Relaxed structures from a DFT study of interstitial O in amorphous In-Ga-Zn oxide (In:Ga:Zn = 2:1:3)

They can include metastable forms and reference structures, such as a clean host or a free molecule. Learned potentials proposed many of the starting structures, and made any amorphous part.

A periodic cell (Ga12In24O91Zn36), relaxed in r2SCAN:
163
Lattice="12.6884 0 0 0 12.6884 0 0 0 12.6884" pbc="T T T"
O 4.357 5.532 0.006
Ga 6.17 5.99 0.057
Zn 8.885 10.345 0.154
O 1.406 1.812 0.257
O 12.193 12.242 0.54
In 6.073 2.392 0.553
Ga 1.182 3.616 0.561
O 6.986 0.305 0.677
O 12.05 3.857 0.738
O 2.187 9.453 0.745
O 4.16 11.988 0.702
O 12.086 9.651 0.849
O 5.599 7.841 0.921
Zn 8.337 4.196 0.966
Zn 11.043 5.482 1.078
O 8.814 8.469 1.058
In 0.615 8.005 1.406
Zn 3.868 8.427 1.451
In 8.829 0.98 1.555
Ga 3.454 5.491 1.609
O 7.194 5.857 1.635
O 9.509 11.59 1.562
O 4.397 2.478 1.712
In 5.991 11.326 1.651
O 10.878 1.507 1.766
Ga 11.287 11.088 1.824
In 0.44 0.848 1.943
Zn 2.885 10.933 1.909
O 2.187 4.239 1.961
O 2.573 7.078 2.02
Zn 7.108 8.463 2.035
Zn 3.82 0.744 2.064
O 7.448 2.646 2.117
O 9.739 4.459 2.249
O 11.66 6.889 2.17
Zn 10.195 8.223 2.374
O 4.378 9.887 2.639
O 2.234 12.581 2.772
O 7.218 10.22 2.937
In 11.124 3.142 3.01
O 4.612 5.228 3.068
Ga 6.323 5.867 3.246
O 0.371 2.444 3.349
O 10.659 9.905 3.262
O 12.267 11.978 3.281
O 5.355 12.679 3.288
Zn 4.291 3.313 3.444
Zn 6.648 1.499 3.471
O 0.619 8.325 3.63
O 8.304 0.482 3.688
Zn 1.443 4.037 3.747
In 8.901 11.102 3.818
Zn 9.22 5.307 3.879
O 6.484 7.666 3.854
Zn 2.272 7.255 4.043
O 9.709 7.226 4.073
Zn 5.012 8.959 4.238
In 11.873 6.786 4.424
In 12.603 10.134 4.372
O 11.04 4.774 4.522
O 1.129 5.756 4.501
O 7.438 5.208 4.554
O 5.662 2.596 4.709
Zn 11.651 0.491 4.767
O 2.799 2.943 4.786
Zn 2.218 12.413 4.774
O 10.624 2.176 4.955
O 1.834 10.564 5.087
O 3.712 7.701 5.235
In 8.119 7.881 5.192
In 5.403 12.016 5.268
O 10.11 12.135 5.404
Zn 8.95 1.118 5.479
Zn 6.921 3.782 5.696
O 8.404 9.859 5.663
O 0.664 0.617 5.803
O 4.981 10.092 5.813
O 11.481 9.34 5.933
O 3.692 0.319 5.973
Ga 1.45 2.284 5.959
Ga 11.247 3.627 5.951
In 4.322 2.469 6.32
O 0.338 3.642 6.367
Zn 0.969 5.623 6.489
In 2.997 9.616 6.522
Zn 10.142 10.557 6.538
O 8.022 2.439 6.636
O 12.012 6.646 6.558
O 6.979 12.311 6.586
O 5.251 4.402 6.77
In 4.263 6.502 6.89
O 8.933 5.842 7.042
O 8.007 7.002 7.082
O 1.44 8.25 7.26
Zn 7.489 10.577 7.315
O 2.576 5.448 7.443
Ga 12.444 8.945 7.443
O 2.542 2.272 7.476
O 10.653 4.1 7.595
Zn 12.566 12.626 7.576
Zn 6.941 1.137 7.846
O 0.136 10.724 7.929
O 11.112 1.118 8.035
Zn 8.745 3.807 7.961
O 5.082 1.589 8.143
O 3.869 8.318 8.086
In 10.74 6.337 8.193
O 9.325 11.083 8.219
In 3.227 0.352 8.29
O 3.209 10.947 8.291
Zn 2.3 3.928 8.609
Ga 5.569 4.528 8.625
O 5.556 6.349 8.598
Zn 9.575 0.302 8.702
O 6.872 9.352 8.719
O 11.432 8.262 8.833
Ga 2.25 7.823 8.894
O 1.177 0.146 9.063
O 7.149 3.822 9.082
In 7.287 7.31 9.127
In 11.612 2.85 9.166
In 4.89 9.948 9.184
O 7.965 0.877 9.506
Ga 1.069 10.991 9.565
O 0.9 3.15 9.659
O 4.113 4.024 9.683
O 9.164 6.625 9.775
O 9.695 3.382 9.869
O 11.833 5.39 9.884
Zn 9.534 10.343 9.905
Zn 4.772 2.203 10.041
O 2.123 6.394 10.005
O 1.398 9.086 10.021
O 5.36 11.703 10.266
O 3.284 1.072 10.421
Zn 10.078 5.04 10.702
O 12.138 10.867 10.703
In 1.248 1.422 10.829
In 7.912 2.774 10.765
In 11.949 8.757 10.825
Ga 0.59 5.842 10.932
O 4.353 8.885 10.901
O 11.763 1.482 11.027
Zn 3.402 5.254 11.043
In 7.098 12.345 11.245
O 6.12 1.701 11.278
O 9.881 9.109 11.28
O 2.069 11.354 11.259
O 9.221 11.762 11.298
O 6.892 7.168 11.362
Zn 2.694 9.443 11.527
Zn 3.883 12.202 11.482
Zn 11.079 12.394 11.49
O 1.684 4.738 11.915
In 8.916 7.398 11.914
Zn 5.92 8.889 11.956
O 0.017 7.24 12.054
O 6.856 4.213 12.244
O 9.043 2.367 12.527
O 9.646 5.568 12.452
O 6.92 10.428 12.491
Zn 0.63 10.862 12.496
Zn 10.99 2.401 12.588

A periodic cell (Ga12In24O91Zn36), relaxed in HSE06:
163
Lattice="12.6884 0 0 0 12.6884 0 0 0 12.6884" pbc="T T T"
O 4.357 5.539 0.006
Ga 6.171 5.989 0.054
O 1.39 1.824 0.247
Zn 8.877 10.346 0.17
In 6.082 2.395 0.55
Ga 1.175 3.625 0.553
O 12.206 12.241 0.563
O 6.99 0.301 0.676
O 12.049 3.863 0.734
O 2.18 9.448 0.745
O 4.177 11.978 0.709
O 5.602 7.835 0.915
O 12.088 9.656 0.911
Zn 8.337 4.194 0.962
Zn 11.033 5.48 1.077
O 8.824 8.462 1.052
In 0.614 8.01 1.415
Zn 3.869 8.419 1.448
In 8.826 0.981 1.55
Ga 3.459 5.493 1.608
O 7.189 5.856 1.63
In 6.002 11.324 1.65
O 9.522 11.601 1.557
O 4.43 2.454 1.729
O 10.865 1.507 1.768
In 0.452 0.848 1.939
O 2.198 4.236 1.941
Zn 2.909 10.924 1.909
Ga 11.291 11.102 1.852
O 2.572 7.075 2.018
Zn 7.114 8.46 2.026
Zn 3.839 0.724 2.075
O 7.451 2.631 2.106
O 9.744 4.447 2.245
O 11.668 6.888 2.164
Zn 10.216 8.243 2.37
O 4.389 9.866 2.637
O 2.233 12.574 2.764
O 7.24 10.225 2.911
In 11.118 3.132 3.008
O 4.622 5.231 3.058
Ga 6.332 5.869 3.244
O 0.363 2.443 3.318
O 10.643 9.924 3.285
O 12.28 11.973 3.297
O 5.364 12.65 3.303
Zn 4.303 3.319 3.448
Zn 6.636 1.486 3.455
O 0.607 8.318 3.636
O 8.304 0.484 3.679
Zn 1.452 4.022 3.729
In 8.893 11.115 3.816
Zn 9.224 5.311 3.868
O 6.51 7.661 3.861
Zn 2.269 7.25 4.044
O 9.72 7.227 4.069
Zn 5.016 8.938 4.242
In 11.88 6.762 4.408
In 12.6 10.12 4.375
O 11.04 4.764 4.509
O 7.439 5.181 4.535
O 1.129 5.746 4.482
O 5.652 2.573 4.714
Zn 11.646 0.489 4.767
O 2.795 2.936 4.785
Zn 2.196 12.398 4.772
O 10.633 2.185 4.952
O 1.817 10.554 5.11
O 3.715 7.679 5.243
In 8.145 7.892 5.183
In 5.376 12.015 5.284
O 10.093 12.147 5.399
Zn 8.955 1.141 5.459
Zn 6.897 3.774 5.689
O 8.395 9.861 5.652
O 0.656 0.623 5.81
O 4.962 10.091 5.789
Ga 11.252 3.636 5.948
O 3.676 0.326 5.962
Ga 1.456 2.279 5.96
O 11.497 9.378 5.956
In 4.313 2.454 6.318
O 0.343 3.637 6.338
Zn 0.971 5.608 6.466
O 12.011 6.628 6.531
In 3.007 9.621 6.528
Zn 10.125 10.57 6.527
O 8.018 2.442 6.634
O 6.935 12.3 6.602
O 5.227 4.382 6.769
In 4.24 6.503 6.905
O 8.951 5.868 7.045
O 8.051 7.005 7.063
O 1.44 8.277 7.266
Zn 7.484 10.572 7.312
O 2.54 2.264 7.475
O 2.562 5.458 7.456
Ga 12.457 8.989 7.458
O 10.664 4.088 7.599
Zn 12.585 12.646 7.595
Zn 6.93 1.138 7.848
Zn 8.751 3.801 7.963
O 0.127 10.748 7.975
O 11.103 1.1 8.065
O 5.066 1.587 8.142
O 3.865 8.318 8.093
In 10.76 6.345 8.175
O 9.311 11.066 8.223
In 3.228 0.354 8.302
O 3.281 10.967 8.254
O 5.589 6.341 8.548
Zn 2.297 3.917 8.607
Ga 5.568 4.522 8.612
Zn 9.562 0.274 8.719
O 6.859 9.343 8.719
O 11.442 8.264 8.817
Ga 2.246 7.841 8.894
O 1.192 0.144 9.088
O 7.144 3.818 9.083
In 7.294 7.312 9.101
In 11.585 2.825 9.174
In 4.896 9.957 9.194
O 7.958 0.885 9.513
O 0.868 3.141 9.637
Ga 1.033 11.005 9.615
O 4.117 4.032 9.68
O 9.159 6.648 9.755
O 9.695 3.398 9.88
O 11.838 5.446 9.881
Zn 9.505 10.331 9.916
Zn 4.77 2.202 10.046
O 2.129 6.422 10.017
O 1.388 9.098 10.016
O 5.372 11.699 10.29
O 3.274 1.08 10.428
Zn 10.082 5.075 10.679
O 12.133 10.846 10.748
In 1.242 1.447 10.826
In 7.912 2.777 10.763
In 11.939 8.742 10.801
Ga 0.596 5.87 10.932
O 4.356 8.91 10.902
O 11.761 1.472 11.036
Zn 3.396 5.259 11.043
O 6.125 1.712 11.286
O 9.888 9.089 11.273
O 2.065 11.343 11.274
O 9.213 11.759 11.289
In 7.097 12.353 11.257
O 6.896 7.162 11.354
Zn 2.683 9.432 11.522
Zn 3.876 12.2 11.485
Zn 11.08 12.385 11.522
O 1.669 4.734 11.894
In 8.906 7.401 11.91
Zn 5.925 8.882 11.953
O 0.035 7.272 12.051
O 6.853 4.21 12.249
O 9.649 5.587 12.438
O 9.035 2.36 12.519
O 6.919 10.427 12.498
Zn 0.626 10.842 12.526
Zn 10.986 2.405 12.594

A periodic cell (Ga12In24O91Zn36, charge -1, net moment 1 μB), relaxed in r2SCAN:
163
Lattice="12.6884 0 0 0 12.6884 0 0 0 12.6884" pbc="T T T"
O 4.388 5.507 0.026
Ga 6.202 5.978 0.062
Zn 8.909 10.316 0.126
O 1.453 1.819 0.279
O 12.236 12.245 0.542
In 6.088 2.365 0.561
Ga 1.221 3.623 0.574
O 7.009 0.287 0.664
O 4.177 11.979 0.705
O 12.089 3.841 0.752
O 2.195 9.467 0.764
O 12.09 9.642 0.787
O 5.61 7.835 0.936
Zn 8.357 4.175 0.958
Zn 11.074 5.472 1.042
O 8.839 8.439 1.032
In 0.612 8.002 1.379
In 8.856 0.949 1.55
Zn 3.896 8.431 1.498
O 9.541 11.572 1.52
Ga 3.49 5.5 1.631
O 7.209 5.805 1.648
In 6.006 11.306 1.631
O 4.419 2.477 1.727
O 10.905 1.497 1.777
Ga 11.313 11.081 1.801
In 0.463 0.852 1.954
O 2.229 4.233 1.98
O 2.574 7.075 2.004
Zn 7.144 8.449 2.031
Zn 2.918 10.926 1.955
Zn 3.837 0.74 2.062
O 7.483 2.616 2.114
O 11.665 6.882 2.148
O 9.774 4.441 2.215
Zn 10.182 8.207 2.385
O 4.407 9.885 2.685
O 2.254 12.587 2.792
O 7.255 10.225 2.883
In 11.136 3.133 3.022
O 4.636 5.232 3.1
O 10.688 9.901 3.238
Ga 6.361 5.864 3.277
O 12.275 11.99 3.28
O 5.375 12.684 3.266
O 0.385 2.448 3.371
Zn 6.675 1.492 3.475
Zn 4.286 3.316 3.462
O 0.597 8.344 3.602
O 8.327 0.45 3.674
Zn 1.448 4.052 3.749
Zn 9.242 5.338 3.796
O 6.548 7.666 3.786
In 8.917 11.061 3.819
Zn 2.24 7.279 4.021
O 9.706 7.233 4.08
Zn 5.072 8.904 4.315
In 11.867 6.806 4.425
In 12.601 10.149 4.377
O 11.061 4.782 4.49
O 1.119 5.761 4.511
O 7.501 5.151 4.557
O 5.655 2.575 4.708
Zn 11.673 0.516 4.78
O 2.779 2.985 4.833
Zn 2.202 12.45 4.804
O 10.626 2.203 4.985
O 1.805 10.606 5.119
O 3.607 7.799 5.211
In 5.38 12.033 5.241
In 8.141 7.768 5.38
O 10.152 12.124 5.399
Zn 8.969 1.07 5.465
O 8.427 9.84 5.622
Zn 6.929 3.748 5.703
O 0.669 0.672 5.833
O 4.954 10.139 5.821
O 11.511 9.338 5.95
O 3.69 0.346 5.986
Ga 1.43 2.352 6.027
Ga 11.206 3.697 5.966
O 6.224 7.387 6.237
In 4.33 2.486 6.348
O 0.263 3.649 6.545
Zn 1.015 5.686 6.516
O 12.016 6.614 6.545
In 2.991 9.601 6.507
Zn 10.129 10.525 6.524
O 6.982 12.287 6.539
O 8.005 2.348 6.622
O 5.329 4.344 6.822
In 4.386 6.568 6.845
O 8.821 7.102 7.221
Zn 7.486 10.544 7.244
O 1.434 8.251 7.283
O 2.683 5.463 7.362
O 2.561 2.306 7.51
O 10.431 4.289 7.507
Ga 12.463 8.998 7.479
Zn 12.578 12.672 7.611
Zn 6.922 1.034 7.855
O 0.163 10.766 7.944
O 11.145 1.221 8.047
Zn 8.787 3.462 8.04
In 10.637 6.456 8.115
O 3.879 8.316 8.105
O 5.09 1.552 8.158
O 9.352 11.123 8.2
In 3.248 0.35 8.299
O 3.184 10.936 8.33
Zn 2.386 4.003 8.613
O 5.693 6.376 8.644
Zn 9.64 0.321 8.723
Ga 5.653 4.565 8.657
O 6.954 9.398 8.742
In 7.487 7.337 8.84
Ga 2.269 7.82 8.904
O 11.483 8.28 8.866
O 1.209 0.169 9.077
In 11.721 2.969 9.143
O 7.206 3.787 9.107
In 4.923 9.912 9.177
O 7.993 0.877 9.491
Ga 1.158 10.991 9.555
O 1.003 3.19 9.689
O 4.182 4.06 9.702
O 11.853 5.292 9.817
O 9.201 6.563 9.812
O 9.757 3.279 9.858
O 2.121 6.335 9.949
Zn 9.46 10.318 9.866
Zn 4.804 2.22 10.036
O 1.437 9.077 10.046
O 5.388 11.693 10.232
O 3.325 1.083 10.44
Zn 10.087 4.991 10.652
O 12.211 10.887 10.711
In 1.293 1.435 10.842
In 7.938 2.75 10.802
Ga 0.582 5.805 10.893
In 11.958 8.796 10.855
O 4.384 8.881 10.912
O 11.825 1.493 11.028
Zn 3.418 5.265 11.066
O 9.861 9.103 11.245
In 7.124 12.321 11.23
O 6.137 1.675 11.279
O 2.131 11.356 11.256
O 9.257 11.767 11.261
O 6.915 7.12 11.392
Zn 3.934 12.198 11.474
Zn 11.124 12.394 11.457
Zn 2.739 9.447 11.552
O 1.7 4.776 11.945
In 8.925 7.355 11.882
Zn 5.979 8.825 11.935
O 0.004 7.209 12.014
O 6.877 4.169 12.252
O 9.677 5.519 12.418
O 9.089 2.337 12.53
O 6.942 10.412 12.456
Zn 0.684 10.879 12.491
Zn 11.036 2.384 12.591

A periodic cell (Ga12In24O91Zn36, charge -1, net moment 1 μB), relaxed in HSE06:
163
Lattice="12.6884 0 0 0 12.6884 0 0 0 12.6884" pbc="T T T"
O 4.387 5.514 0.024
Ga 6.203 5.974 0.065
Zn 8.899 10.316 0.149
O 1.438 1.829 0.269
In 6.096 2.365 0.559
Ga 1.216 3.631 0.565
O 12.248 12.244 0.566
O 7.014 0.283 0.665
O 12.09 3.85 0.746
O 4.192 11.976 0.706
O 2.186 9.461 0.754
O 5.609 7.827 0.933
O 12.095 9.649 0.854
Zn 8.353 4.173 0.963
Zn 11.062 5.471 1.044
O 8.849 8.435 1.032
In 0.611 8.006 1.391
In 8.855 0.951 1.547
Zn 3.893 8.424 1.484
O 9.556 11.587 1.514
Ga 3.495 5.504 1.629
O 7.202 5.797 1.645
In 6.015 11.308 1.63
O 4.449 2.457 1.743
O 10.895 1.499 1.784
Ga 11.316 11.095 1.833
Zn 2.935 10.922 1.94
In 0.473 0.854 1.953
O 2.238 4.235 1.959
O 2.571 7.075 2.002
Zn 7.145 8.451 2.025
Zn 3.855 0.723 2.073
O 7.485 2.598 2.103
O 11.67 6.883 2.144
O 9.78 4.43 2.213
Zn 10.197 8.225 2.39
O 4.412 9.873 2.663
O 2.253 12.581 2.781
O 7.274 10.238 2.861
In 11.133 3.126 3.023
O 4.644 5.237 3.09
O 0.38 2.449 3.342
Ga 6.367 5.869 3.275
O 10.671 9.922 3.264
O 12.29 11.984 3.296
O 5.382 12.658 3.28
Zn 6.664 1.479 3.461
Zn 4.305 3.325 3.465
O 0.584 8.336 3.61
O 8.329 0.452 3.669
Zn 1.462 4.04 3.73
Zn 9.243 5.338 3.791
O 6.567 7.664 3.789
In 8.906 11.074 3.824
Zn 2.236 7.274 4.026
O 9.713 7.231 4.08
Zn 5.064 8.893 4.287
In 11.872 6.78 4.409
In 12.6 10.135 4.381
O 11.059 4.773 4.482
O 7.499 5.122 4.533
O 1.118 5.751 4.493
O 5.651 2.556 4.712
Zn 11.67 0.514 4.778
O 2.779 2.98 4.831
Zn 2.187 12.433 4.799
O 10.638 2.212 4.983
O 1.791 10.594 5.139
O 3.611 7.784 5.218
In 5.363 12.026 5.255
Zn 8.976 1.096 5.446
In 8.155 7.787 5.365
O 10.138 12.138 5.397
O 8.423 9.845 5.618
Zn 6.909 3.744 5.7
O 0.664 0.677 5.836
O 4.948 10.127 5.78
O 3.682 0.349 5.968
Ga 1.438 2.346 6.021
Ga 11.213 3.704 5.967
O 11.525 9.376 5.971
O 6.232 7.313 6.211
In 4.327 2.466 6.343
O 0.274 3.65 6.508
Zn 1.012 5.663 6.494
O 12.011 6.605 6.52
In 3.012 9.603 6.504
Zn 10.121 10.543 6.518
O 8.008 2.351 6.622
O 6.943 12.278 6.558
O 5.31 4.317 6.826
In 4.367 6.574 6.865
O 8.816 7.113 7.201
Zn 7.491 10.547 7.248
O 1.439 8.283 7.286
O 2.671 5.476 7.377
O 2.564 2.291 7.501
O 10.435 4.292 7.507
Ga 12.477 9.032 7.49
Zn 12.595 0.012 7.626
Zn 6.915 1.039 7.859
Zn 8.791 3.457 8.046
O 0.136 10.79 7.991
O 11.145 1.226 8.081
In 10.634 6.469 8.082
O 3.88 8.315 8.11
O 5.075 1.543 8.155
O 9.349 11.115 8.209
In 3.251 0.344 8.305
O 3.274 10.952 8.274
Zn 2.391 3.985 8.603
Ga 5.652 4.555 8.649
O 5.718 6.362 8.613
Zn 9.633 0.31 8.732
O 6.936 9.379 8.723
In 7.491 7.337 8.82
Ga 2.265 7.838 8.9
O 11.499 8.267 8.85
O 1.224 0.16 9.097
O 7.2 3.774 9.111
In 11.701 2.959 9.18
In 4.931 9.922 9.181
O 7.991 0.886 9.497
Ga 1.093 11.007 9.61
O 0.986 3.17 9.664
O 4.184 4.058 9.7
O 11.863 5.308 9.821
O 9.198 6.591 9.788
O 9.753 3.302 9.872
Zn 9.464 10.329 9.887
Zn 4.803 2.21 10.039
O 2.126 6.37 9.966
O 1.424 9.095 10.035
O 5.405 11.687 10.258
O 3.316 1.082 10.441
Zn 10.091 5.032 10.633
In 1.293 1.451 10.841
In 7.937 2.752 10.805
In 11.947 8.772 10.832
O 12.186 10.863 10.754
Ga 0.588 5.826 10.891
O 4.387 8.911 10.91
O 11.828 1.486 11.045
Zn 3.415 5.268 11.062
O 9.872 9.086 11.242
In 7.124 12.328 11.246
O 6.142 1.681 11.288
O 2.113 11.351 11.269
O 9.248 11.77 11.263
O 6.921 7.115 11.404
Zn 2.725 9.442 11.536
Zn 3.927 12.192 11.472
Zn 11.121 12.392 11.507
O 1.69 4.764 11.919
In 8.916 7.364 11.883
Zn 5.976 8.819 11.937
O 0.021 7.235 12.01
O 6.875 4.162 12.258
O 9.682 5.544 12.407
O 9.084 2.327 12.523
O 6.942 10.41 12.465
Zn 0.675 10.855 12.524
Zn 11.032 2.393 12.603

A periodic cell (Ga12In24O91Zn36, charge -2), relaxed in r2SCAN:
163
Lattice="12.6884 0 0 0 12.6884 0 0 0 12.6884" pbc="T T T"
O 4.366 5.474 0.036
Ga 6.18 5.936 0.093
Zn 8.896 10.283 0.1
O 1.432 1.837 0.26
O 12.22 12.254 0.532
In 6.089 2.349 0.579
Ga 1.196 3.643 0.556
O 7.004 0.278 0.684
O 12.062 3.843 0.745
O 4.174 11.993 0.709
O 2.18 9.483 0.776
O 12.071 9.647 0.765
Zn 8.355 4.166 0.961
Zn 11.047 5.49 1.016
O 5.567 7.818 0.992
O 8.837 8.414 0.996
In 0.598 8.011 1.375
Zn 3.878 8.45 1.545
O 9.536 11.563 1.481
In 8.86 0.934 1.56
Ga 3.47 5.507 1.639
In 5.997 11.295 1.642
O 4.417 2.485 1.736
O 7.183 5.747 1.666
O 10.902 1.5 1.791
Ga 11.306 11.082 1.786
In 0.454 0.862 1.942
O 2.204 4.241 1.966
O 2.559 7.084 2.013
Zn 7.153 8.438 2.014
Zn 2.908 10.943 1.955
Zn 3.841 0.747 2.074
O 7.494 2.602 2.126
O 11.665 6.878 2.139
O 9.767 4.456 2.215
Zn 10.165 8.201 2.367
O 4.396 9.919 2.709
O 2.248 12.606 2.79
O 7.261 10.222 2.876
In 11.138 3.153 3.016
O 4.61 5.232 3.113
O 10.692 9.903 3.221
O 5.382 0.016 3.268
Ga 6.335 5.87 3.282
O 12.28 11.99 3.268
O 0.387 2.458 3.36
Zn 6.695 1.497 3.502
Zn 4.298 3.316 3.473
O 0.603 8.349 3.599
O 8.342 0.439 3.684
Zn 1.454 4.06 3.748
Zn 9.23 5.364 3.794
O 6.541 7.664 3.751
In 8.92 11.045 3.823
Zn 2.262 7.3 4.048
O 9.694 7.251 4.061
Zn 5.111 8.907 4.33
In 11.86 6.82 4.441
In 12.612 10.156 4.369
O 11.049 4.795 4.495
O 1.133 5.777 4.494
O 7.486 5.18 4.576
O 5.671 2.591 4.726
Zn 11.683 0.517 4.769
O 2.794 2.995 4.83
Zn 2.205 12.452 4.802
O 10.645 2.205 4.981
O 1.821 10.607 5.118
O 3.653 7.807 5.229
In 5.373 12.064 5.245
In 8.061 7.749 5.359
O 10.179 12.109 5.398
Zn 8.997 1.054 5.478
O 8.434 9.837 5.6
Zn 6.957 3.759 5.726
O 0.674 0.674 5.833
O 4.984 10.165 5.821
O 11.541 9.324 5.94
O 3.683 0.375 5.979
Ga 1.45 2.348 6.022
Ga 11.236 3.701 5.96
In 4.346 2.536 6.371
O 0.3 3.667 6.503
Zn 1.112 5.722 6.5
O 12.09 6.606 6.549
In 3.031 9.613 6.511
Zn 10.138 10.486 6.518
O 6.982 12.311 6.532
O 8.032 2.346 6.614
O 6.385 7.547 6.583
O 5.392 4.366 6.868
In 4.548 6.638 6.905
O 9.004 7.094 7.098
Zn 7.489 10.552 7.196
O 1.486 8.262 7.279
O 2.776 5.498 7.357
O 2.572 2.326 7.51
O 10.471 4.24 7.525
Ga 12.497 8.977 7.468
Zn 12.566 12.652 7.608
Zn 6.937 1.051 7.862
O 0.183 10.751 7.936
O 11.132 1.184 8.065
Zn 8.8 3.444 8.051
In 10.687 6.435 8.113
O 3.927 8.361 8.139
O 5.095 1.547 8.154
O 9.346 11.096 8.17
In 3.251 0.358 8.286
O 3.226 10.95 8.326
In 7.429 7.307 8.492
Zn 2.383 4.038 8.604
Ga 5.645 4.559 8.733
Zn 9.644 0.242 8.755
O 5.625 6.343 8.887
Ga 2.308 7.837 8.909
O 11.549 8.238 8.861
O 7.117 9.474 8.863
O 1.213 0.163 9.06
In 11.705 2.947 9.145
O 7.188 3.706 9.099
In 4.977 9.923 9.209
O 7.998 0.869 9.495
Ga 1.173 10.985 9.549
O 0.991 3.181 9.665
O 4.148 4.011 9.729
O 9.102 6.54 9.719
O 11.838 5.302 9.82
Zn 9.01 10.177 9.796
O 9.752 3.271 9.87
O 2.119 6.34 9.936
Zn 4.806 2.191 10.043
O 1.459 9.089 10.04
O 5.392 11.713 10.234
O 3.314 1.072 10.437
Zn 10.039 5.017 10.599
O 12.236 10.899 10.714
In 1.281 1.427 10.827
In 7.937 2.727 10.81
In 11.884 8.839 10.835
Ga 0.565 5.853 10.88
O 4.384 8.925 10.938
O 11.807 1.461 11.021
Zn 3.409 5.264 11.061
O 9.784 9.088 11.173
O 9.203 11.711 11.2
O 6.129 1.653 11.296
O 2.131 11.37 11.261
In 7.114 12.324 11.256
Zn 11.073 12.35 11.402
O 6.863 7.083 11.488
Zn 3.93 12.196 11.477
Zn 2.723 9.453 11.563
In 8.869 7.332 11.795
O 1.667 4.805 11.934
O 12.674 7.257 11.989
Zn 5.96 8.777 11.979
O 6.873 4.131 12.262
O 9.661 5.518 12.386
O 9.089 2.3 12.531
O 6.916 10.396 12.467
Zn 0.674 10.893 12.484
Zn 11.035 2.362 12.586

A periodic cell (Ga12In24O91Zn36, charge -2), relaxed in HSE06:
163
Lattice="12.6884 0 0 0 12.6884 0 0 0 12.6884" pbc="T T T"
O 4.364 5.481 0.035
Ga 6.179 5.931 0.095
Zn 8.889 10.281 0.114
O 1.418 1.849 0.249
Ga 1.188 3.652 0.547
In 6.1 2.347 0.578
O 12.236 12.253 0.555
O 7.007 0.274 0.685
O 12.061 3.849 0.744
O 4.19 11.987 0.712
O 2.173 9.475 0.766
O 12.076 9.653 0.834
Zn 8.353 4.16 0.965
Zn 11.035 5.486 1.02
O 5.568 7.81 0.99
O 8.846 8.407 0.997
In 0.595 8.015 1.386
Zn 3.876 8.443 1.533
O 9.555 11.578 1.458
In 8.858 0.932 1.556
Ga 3.473 5.511 1.638
In 6.006 11.293 1.64
O 7.178 5.739 1.663
O 10.893 1.501 1.797
O 4.448 2.464 1.751
Ga 11.308 11.098 1.815
In 0.465 0.864 1.938
O 2.211 4.241 1.946
Zn 2.928 10.937 1.942
O 2.555 7.083 2.009
Zn 7.155 8.439 2.007
Zn 3.86 0.728 2.083
O 7.498 2.584 2.118
O 11.67 6.88 2.135
O 9.771 4.444 2.217
Zn 10.179 8.219 2.375
O 4.405 9.904 2.691
O 2.248 12.599 2.778
O 7.285 10.232 2.851
In 11.134 3.144 3.017
O 4.617 5.236 3.102
O 10.671 9.927 3.245
O 0.381 2.458 3.333
Ga 6.341 5.872 3.279
O 12.294 11.984 3.283
O 5.39 12.677 3.282
Zn 6.687 1.48 3.488
Zn 4.315 3.323 3.475
O 0.588 8.343 3.606
O 8.346 0.436 3.678
Zn 1.466 4.049 3.731
O 6.559 7.661 3.749
Zn 9.232 5.365 3.792
In 8.908 11.053 3.836
Zn 2.257 7.297 4.049
O 9.702 7.249 4.065
Zn 5.107 8.89 4.318
In 11.865 6.795 4.428
In 12.609 10.144 4.371
O 11.048 4.784 4.487
O 1.133 5.768 4.475
O 7.483 5.16 4.558
O 5.669 2.571 4.73
Zn 11.681 0.514 4.768
O 2.798 2.99 4.826
Zn 2.188 12.438 4.796
O 10.659 2.213 4.98
O 1.806 10.598 5.136
O 3.651 7.798 5.234
In 5.353 12.063 5.259
In 8.07 7.753 5.356
O 10.167 12.121 5.399
Zn 9.008 1.077 5.462
O 8.431 9.835 5.598
Zn 6.939 3.756 5.722
O 0.67 0.679 5.838
O 4.972 10.161 5.781
O 3.673 0.383 5.962
Ga 1.462 2.342 6.016
Ga 11.249 3.708 5.96
O 11.557 9.361 5.961
In 4.344 2.517 6.365
O 0.319 3.672 6.459
Zn 1.115 5.702 6.477
O 12.086 6.589 6.525
In 3.048 9.618 6.506
Zn 10.132 10.502 6.513
O 6.944 12.303 6.547
O 8.035 2.351 6.613
O 6.391 7.527 6.567
O 5.374 4.343 6.867
In 4.545 6.652 6.917
O 8.999 7.068 7.084
Zn 7.494 10.557 7.196
O 1.489 8.294 7.279
O 2.77 5.523 7.375
O 2.576 2.317 7.504
O 10.489 4.227 7.532
Ga 12.512 9.016 7.48
Zn 12.584 12.68 7.624
Zn 6.931 1.056 7.863
O 0.161 10.776 7.983
O 11.126 1.177 8.103
Zn 8.806 3.435 8.058
In 10.694 6.444 8.088
O 3.929 8.366 8.141
O 5.082 1.544 8.152
O 9.334 11.084 8.174
In 3.254 0.355 8.294
O 3.321 10.971 8.268
In 7.433 7.303 8.47
Zn 2.388 4.026 8.595
Ga 5.641 4.549 8.722
Zn 9.635 0.219 8.784
O 11.556 8.237 8.842
O 5.646 6.331 8.861
Ga 2.308 7.851 8.899
O 7.105 9.46 8.854
O 1.229 0.155 9.082
O 7.185 3.706 9.104
In 11.68 2.931 9.172
In 4.983 9.936 9.211
O 7.993 0.885 9.498
O 0.967 3.167 9.639
Ga 1.112 10.999 9.606
O 4.149 4.012 9.728
O 9.101 6.573 9.703
O 11.844 5.336 9.817
Zn 8.981 10.168 9.803
O 9.748 3.295 9.886
Zn 4.803 2.185 10.047
O 2.123 6.378 9.955
O 1.452 9.106 10.023
O 5.409 11.708 10.26
O 3.304 1.074 10.44
Zn 10.043 5.057 10.58
In 1.279 1.447 10.824
In 7.934 2.73 10.81
In 11.863 8.82 10.81
O 12.216 10.873 10.762
Ga 0.566 5.881 10.877
O 4.389 8.952 10.935
O 11.808 1.452 11.035
Zn 3.402 5.268 11.059
O 9.783 9.077 11.171
O 9.19 11.715 11.181
O 6.133 1.66 11.305
O 2.118 11.362 11.274
In 7.114 12.332 11.27
O 6.868 7.076 11.499
Zn 2.712 9.443 11.544
Zn 3.922 12.192 11.476
Zn 11.069 12.342 11.452
In 8.861 7.336 11.798
O 1.65 4.801 11.912
O 12.683 7.289 11.983
Zn 5.957 8.771 11.979
O 6.871 4.123 12.269
O 9.665 5.538 12.375
O 9.081 2.289 12.525
O 6.918 10.392 12.475
Zn 0.669 10.867 12.519
Zn 11.03 2.367 12.596
